Relaxed surfaces of Co11Mn4Ge5 (I4/m)

Miller indices refer to the conventional cell with roughly a = 9.0 Å, c = 5.7 Å. A slab's termination, or an adsorbate's site, needn't be the most stable one. Unless it was free, the lattice is the bulk crystal's, which may come from another functional.

A (310) slab (44 Co, 20 Ge and 16 Mn atoms, net moment 113.2 μB), relaxed in r2SCAN with the first 32 atoms held:
80
Lattice="5.702 0 0 2.851 14.2514 0 0 0 25.3623" pbc="T T F"
Co 1.425 4.275 10.517
Co 4.276 4.275 10.517
Mn 2.851 2.271 10.805
Ge 5.702 2.318 10.848
Co 1.386 0.276 11.044
Co 4.316 0.276 11.044
Ge 2.851 12.496 11.41
Mn 5.702 12.539 11.363
Co 4.316 10.503 11.666
Co 7.088 10.503 11.666
Ge 2.851 8.551 11.942
Co 5.702 8.551 11.942
Co 1.386 6.599 12.219
Co 4.316 6.599 12.219
Ge 2.851 4.606 12.475
Mn 5.702 4.563 12.522
Co 1.465 2.574 12.841
Co 4.237 2.574 12.841
Ge 2.851 0.533 13.037
Mn 5.702 0.579 13.08
Co 4.276 12.826 13.368
Co 7.127 12.826 13.368
Mn 2.851 10.822 13.655
Ge 5.702 10.869 13.698
Co 4.316 8.827 13.894
Co 7.088 8.827 13.894
Mn 2.851 6.838 14.213
Ge 5.702 6.795 14.26
Co 1.465 4.802 14.517
Co 4.237 4.802 14.517
Co 2.851 2.85 14.793
Ge 5.702 2.85 14.793
Co 4.259 14.05 7.239
Co 7.145 14.05 7.239
Ge 2.851 12.035 7.358
Mn 5.702 11.993 7.366
Co 4.193 10.003 7.675
Co 7.211 10.003 7.675
Mn 5.702 7.982 7.92
Ge 2.851 8.005 8.031
Co 1.518 5.976 8.235
Co 4.184 5.976 8.235
Mn 5.702 3.995 8.47
Ge 2.851 3.917 8.552
Co 1.421 1.918 8.801
Co 4.281 1.918 8.801
Co 5.702 0.041 9.062
Ge 5.702 14.222 9.14
Co 4.233 12.268 9.401
Co 7.171 12.268 9.401
Ge 5.702 10.301 9.582
Mn 2.851 10.259 9.686
Co 4.325 8.275 9.995
Co 7.079 8.275 9.995
Ge 5.702 6.224 10.152
Mn 2.851 6.279 10.246
Co 1.46 0.889 15.064
Co 4.242 0.889 15.064
Ge 2.851 13.15 15.346
Mn 5.702 13.113 15.362
Co 4.253 11.136 15.657
Co 7.151 11.136 15.657
Ge 2.851 9.113 15.879
Mn 5.702 9.143 15.912
Co 1.429 7.125 16.216
Co 4.273 7.125 16.216
Mn 5.702 5.105 16.627
Ge 2.851 5.176 16.558
Co 1.543 3.093 16.693
Co 4.159 3.093 16.693
Ge 2.851 1.025 17.127
Mn 5.702 1.143 17.104
Co 4.263 13.315 17.332
Co 7.141 13.315 17.332
Co 2.851 11.399 17.567
Ge 5.702 11.411 17.687
Co 4.253 9.488 17.863
Co 7.151 9.488 17.863
Ge 5.702 7.569 18.123
Mn 2.851 7.422 18.211

A (310) slab (44 Co, 20 Ge and 16 Mn atoms, net moment 114.6 μB), relaxed in r2SCAN with the first 32 atoms held:
80
Lattice="5.702 0 0 2.851 14.2514 0 0 0 25.4247" pbc="T T F"
Co 4.237 12.299 10.543
Co 7.167 12.299 10.543
Mn 2.851 10.263 10.846
Ge 5.702 10.306 10.799
Co 4.316 8.275 11.165
Co 7.088 8.275 11.165
Ge 5.702 6.233 11.361
Mn 2.851 6.28 11.404
Co 1.425 4.275 11.692
Co 4.276 4.275 11.692
Mn 2.851 2.271 11.979
Ge 5.702 2.318 12.022
Co 1.386 0.276 12.219
Co 4.316 0.276 12.219
Mn 5.702 12.539 12.537
Ge 2.851 12.496 12.584
Co 4.316 10.503 12.841
Co 7.088 10.503 12.841
Ge 2.851 8.551 13.117
Co 5.702 8.551 13.117
Co 1.386 6.599 13.393
Co 4.316 6.599 13.393
Ge 2.851 4.606 13.649
Mn 5.702 4.563 13.696
Co 1.465 2.574 14.015
Co 4.237 2.574 14.015
Ge 2.851 0.533 14.211
Mn 5.702 0.579 14.254
Co 4.276 12.826 14.542
Co 7.127 12.826 14.542
Mn 2.851 10.822 14.829
Ge 5.702 10.869 14.872
Co 4.354 7.844 7.258
Co 7.05 7.844 7.258
Ge 5.702 5.778 7.37
Co 2.851 5.875 7.501
Co 1.457 3.871 7.713
Co 4.245 3.871 7.713
Mn 2.851 1.741 7.941
Ge 5.702 1.889 7.916
Co 4.143 14.02 8.351
Co 7.261 14.02 8.351
Ge 2.851 11.908 8.528
Mn 5.702 11.985 8.493
Co 4.216 9.889 8.733
Co 7.188 9.889 8.733
Ge 2.851 7.959 9.219
Mn 5.702 7.976 9.207
Co 1.435 5.976 9.412
Co 4.267 5.976 9.412
Ge 2.851 3.967 9.707
Mn 5.702 3.998 9.684
Co 1.392 1.968 9.985
Co 4.31 1.968 9.985
Ge 2.851 0.004 10.231
Co 5.702 0.014 10.275
Co 4.322 8.819 15.063
Co 7.082 8.819 15.063
Mn 2.851 6.834 15.375
Ge 5.702 6.803 15.47
Co 1.46 4.819 15.677
Co 4.242 4.819 15.677
Co 2.851 2.857 15.958
Ge 5.702 2.867 15.955
Co 1.446 0.897 16.228
Co 4.256 0.897 16.228
Ge 2.851 13.14 16.528
Mn 5.702 13.114 16.659
Co 4.201 11.112 16.808
Co 7.203 11.112 16.808
Ge 2.851 9.101 17.036
Mn 5.702 9.122 17.134
Co 1.49 7.112 17.387
Co 4.212 7.112 17.387
Mn 5.702 5.143 17.697
Ge 2.851 5.143 17.759
Co 1.479 3.142 17.865
Co 4.223 3.142 17.865
Mn 5.702 1.099 18.225
Ge 2.851 1.191 18.19

A (101) slab (33 Co, 15 Ge and 12 Mn atoms, net moment 85.3 μB), relaxed in r2SCAN with the first 24 atoms held:
60
Lattice="6.982 0 0 1.1642 6.8843 0 0 0 28.4416" pbc="T T F"
Co 2.305 6.697 11.37
Ge 6.982 5.9 11.664
Co 4.677 5.104 11.959
Mn 2.325 4.336 12.149
Co 6.955 3.568 12.432
Ge 4.642 2.702 12.601
Co 2.327 1.966 12.869
Mn 6.973 1.179 13.105
Co 4.648 0.338 13.372
Ge 3.438 6.511 13.575
Co 1.108 5.686 13.845
Co 5.818 4.917 14.073
Co 3.545 4.147 14.301
Ge 1.215 3.322 14.572
Co 5.823 2.611 14.775
Mn 3.499 1.77 15.042
Co 1.163 0.983 15.278
Ge 5.829 0.247 15.546
Co 4.68 6.266 15.715
Mn 2.328 5.497 15.998
Co 6.958 4.729 16.188
Ge 4.654 3.933 16.483
Co 2.349 3.136 16.777
Mn 6.979 2.368 16.968
Co 6.041 0.195 7.291
Mn 4.72 6.32 7.33
Co 2.291 5.649 7.691
Ge 7.001 4.678 7.807
Co 4.714 3.929 8.038
Mn 2.306 3.145 8.216
Co 6.882 2.283 8.492
Ge 4.552 1.581 8.742
Co 2.25 0.748 8.988
Co 0.021 0.047 9.304
Co 5.869 6.113 9.506
Ge 3.554 5.27 9.761
Co 1.173 4.569 9.965
Mn 5.825 3.732 10.213
Co 3.466 2.948 10.441
Ge 1.149 2.206 10.703
Co 5.818 1.367 10.924
Mn 3.48 0.585 11.17
Co 4.65 1.579 17.23
Ge 2.342 0.739 17.441
Co 0.021 0.009 17.71
Mn 5.818 6.087 17.927
Co 3.485 5.281 18.186
Ge 1.115 4.565 18.398
Co 5.774 3.714 18.659
Co 3.499 2.932 18.842
Co 1.204 2.176 19.078
Ge 5.867 1.352 19.414
Co 3.552 0.641 19.644
Mn 2.353 6.712 19.974
Co 6.919 5.88 20.092
Co 2.399 4.277 20.422
Ge 4.624 5.226 20.422
Mn 7.019 3.508 20.818
Co 4.542 2.861 20.898
Ge 2.321 2.005 21.186

A (121) slab (44 Co, 20 Ge and 16 Mn atoms, net moment 113.9 μB), relaxed in r2SCAN with the first 30 atoms held:
80
Lattice="6.982 0 0 3.4925 10.0785 0 0 0 27.1808" pbc="T T F"
Co 3.437 6.831 11.204
Co 8.146 6.046 11.371
Co 5.874 5.262 11.539
Ge 3.544 4.407 11.696
Co 8.152 3.686 11.858
Mn 5.827 2.82 12.026
Co 3.491 2.015 12.194
Ge 1.176 1.241 12.311
Co 5.845 0.4 12.576
Mn 6.985 9.668 12.695
Co 4.633 8.903 12.895
Ge 9.31 8.062 13.017
Co 7.006 7.222 13.139
Mn 4.654 6.457 13.339
Co 2.302 5.646 13.458
Ge 6.97 4.805 13.723
Co 4.655 4.031 13.84
Mn 2.319 3.227 14.008
Co 6.977 2.36 14.176
Ge 4.603 1.639 14.338
Co 2.273 0.785 14.495
Co 0 0 14.663
Co 8.202 9.294 14.83
Ge 5.872 8.44 14.987
Co 3.498 7.718 15.149
Mn 8.155 6.852 15.317
Co 5.819 6.047 15.486
Ge 3.504 5.273 15.602
Co 8.173 4.432 15.867
Mn 5.821 3.622 15.986
Ge 5.848 6.733 7.261
Mn 8.121 5.257 7.428
Co 3.605 5.946 7.353
Ge 3.43 3.612 7.708
Co 5.778 4.354 7.663
Co 1.114 2.784 7.93
Co 5.783 2.032 8.165
Co 3.534 1.258 8.252
Ge 1.212 0.395 8.394
Mn 6.995 8.846 8.636
Co 9.362 9.751 8.568
Co 4.619 8.065 8.819
Ge 9.328 7.3 8.969
Co 7.019 6.438 9.331
Mn 4.66 5.63 9.454
Co 2.301 4.879 9.607
Ge 6.984 4.004 9.722
Co 4.665 3.193 9.883
Mn 2.325 2.428 10.045
Co 6.969 1.608 10.196
Ge 4.649 0.764 10.405
Co 5.828 10.07 10.53
Mn 3.483 9.271 10.703
Co 8.13 8.401 10.861
Ge 5.745 7.693 11.024
Co 3.487 2.844 16.162
Ge 1.191 2.02 16.334
Co 5.864 1.175 16.443
Mn 3.498 0.411 16.64
Co 4.627 9.682 16.756
Co 6.982 8.061 17.132
Ge 9.293 8.848 17.052
Mn 4.641 7.255 17.291
Co 2.324 6.403 17.447
Ge 6.925 5.686 17.622
Co 4.599 4.817 17.767
Co 2.298 4.01 17.906
Co 7.048 3.26 18.146
Ge 4.758 2.401 18.291
Co 2.429 1.683 18.492
Mn 6.999 0.816 18.665
Co 4.608 0.018 18.801
Ge 5.815 9.294 18.893
Co 3.542 8.424 19.139
Mn 8.143 7.629 19.309
Co 5.748 6.888 19.436
Co 8.181 5.114 19.64
Ge 3.468 6.047 19.597
Co 3.263 3.617 19.892
Mn 5.751 4.419 19.916

A (110) slab (22 Co, 10 Ge and 8 Mn atoms, net moment 56.6 μB), relaxed in r2SCAN with the first 16 atoms held:
40
Lattice="5.702 0 0 2.851 6.3734 0 0 0 26.3489" pbc="T T F"
Co 4.237 5.747 10.879
Co 7.167 5.747 10.879
Mn 2.851 1.265 11.557
Ge 5.702 1.288 11.616
Co 1.425 3.187 12.196
Co 4.276 3.187 12.196
Mn 2.851 5.108 12.835
Ge 5.702 5.085 12.776
Co 1.465 0.626 13.513
Co 4.237 0.626 13.513
Mn 5.702 2.547 14.118
Ge 2.851 2.607 14.095
Co 4.316 4.504 14.757
Co 7.088 4.504 14.757
Ge 0 0 15.383
Co 2.851 0 15.383
Co 1.361 0.582 7.229
Co 4.341 0.582 7.229
Mn 2.851 2.538 7.726
Ge 5.702 2.603 7.744
Co 4.282 4.541 8.37
Co 7.122 4.541 8.37
Ge 2.851 0.023 9.038
Co 2.851 6.343 8.967
Co 1.386 1.896 9.667
Co 4.316 1.896 9.667
Ge 2.851 3.799 10.265
Mn 5.702 3.84 10.26
Co 1.458 1.859 16.023
Co 4.244 1.859 16.023
Mn 2.851 3.822 16.62
Ge 5.702 3.733 16.684
Co 4.329 5.746 17.242
Co 7.075 5.746 17.242
Mn 5.702 1.239 18.046
Ge 2.851 1.289 18.001
Co 1.476 3.21 18.544
Co 4.226 3.21 18.544
Ge 2.851 5.085 19.063
Mn 5.702 5.138 19.201

A (301) slab (44 Co, 20 Ge and 16 Mn atoms, net moment 114.5 μB), relaxed in r2SCAN with the first 30 atoms held:
80
Lattice="9.0134 0 0 4.5067 9.6676 0 0 0 24.8222" pbc="T T F"
Mn 2.696 2.945 10.457
Co 4.507 1.261 10.594
Co 3.627 7.619 10.845
Ge 10.766 9.233 10.755
Mn 5.413 5.889 10.986
Co 7.249 4.228 11.164
Ge 9.013 2.522 11.259
Co 1.765 0.816 11.354
Mn 8.107 8.824 11.532
Co 9.893 7.093 11.673
Ge 2.754 5.479 11.763
Co 4.507 3.783 11.923
Co 8.134 0.404 12.137
Mn 6.317 2.1 12.061
Ge 5.439 8.384 12.366
Co 7.249 6.681 12.456
Co 9.013 5.045 12.588
Co 1.765 3.408 12.72
Ge 3.574 1.705 12.809
Co 5.386 0.018 13.039
Mn 11.709 7.989 13.115
Co 4.507 6.306 13.252
Ge 6.259 4.61 13.413
Co 8.134 2.996 13.503
Mn 0.907 1.266 13.644
Co 7.249 9.273 13.822
Ge 9.013 7.567 13.917
Co 10.778 5.861 14.012
Mn 3.6 4.2 14.19
Co 5.386 2.47 14.331
Co 11.615 6.369 7.299
Co 6.209 3.021 7.431
Co 4.457 4.631 7.449
Ge 7.964 1.326 7.509
Mn 7.158 7.616 7.789
Co 5.251 9.396 7.858
Co 9.095 5.97 7.973
Ge 10.766 4.223 8.116
Co 3.582 2.617 8.196
Mn 5.404 0.826 8.29
Ge 4.542 7.142 8.514
Co 11.783 8.797 8.493
Co 6.273 5.432 8.662
Mn 8.136 3.792 8.82
Co 9.941 2.026 8.942
Ge 2.789 0.417 9.048
Co 9.017 8.383 9.261
Mn 10.808 6.753 9.449
Co 3.625 5.041 9.539
Ge 5.438 3.342 9.717
Co 7.233 1.657 9.819
Co 8.974 0.02 9.961
Ge 8.077 6.32 10.141
Co 6.258 8.039 10.055
Co 9.894 4.63 10.393
Ge 7.266 0.866 14.414
Co 4.506 8.821 14.587
Mn 6.337 7.137 14.664
Co 8.152 5.451 14.77
Ge 9.948 3.753 15.02
Co 2.751 2.056 15.093
Co 4.492 0.402 15.225
Co 10.802 8.433 15.33
Ge 3.584 6.735 15.517
Co 5.37 5.107 15.723
Mn 7.185 3.379 15.826
Co 8.988 1.687 15.921
Ge 1.73 0.01 16.132
Co 8.074 8.042 16.198
Co 2.768 4.588 16.433
Mn 9.946 6.336 16.373
Co 6.246 1.228 16.569
Ge 4.574 2.985 16.629
Co 5.536 7.462 16.83
Mn 12.617 9.204 16.881
Ge 7.309 5.842 17.047
Co 9.045 4.21 17.188
Co 3.737 0.833 17.348
Mn 1.822 2.491 17.342
Ge 9.956 8.835 17.515
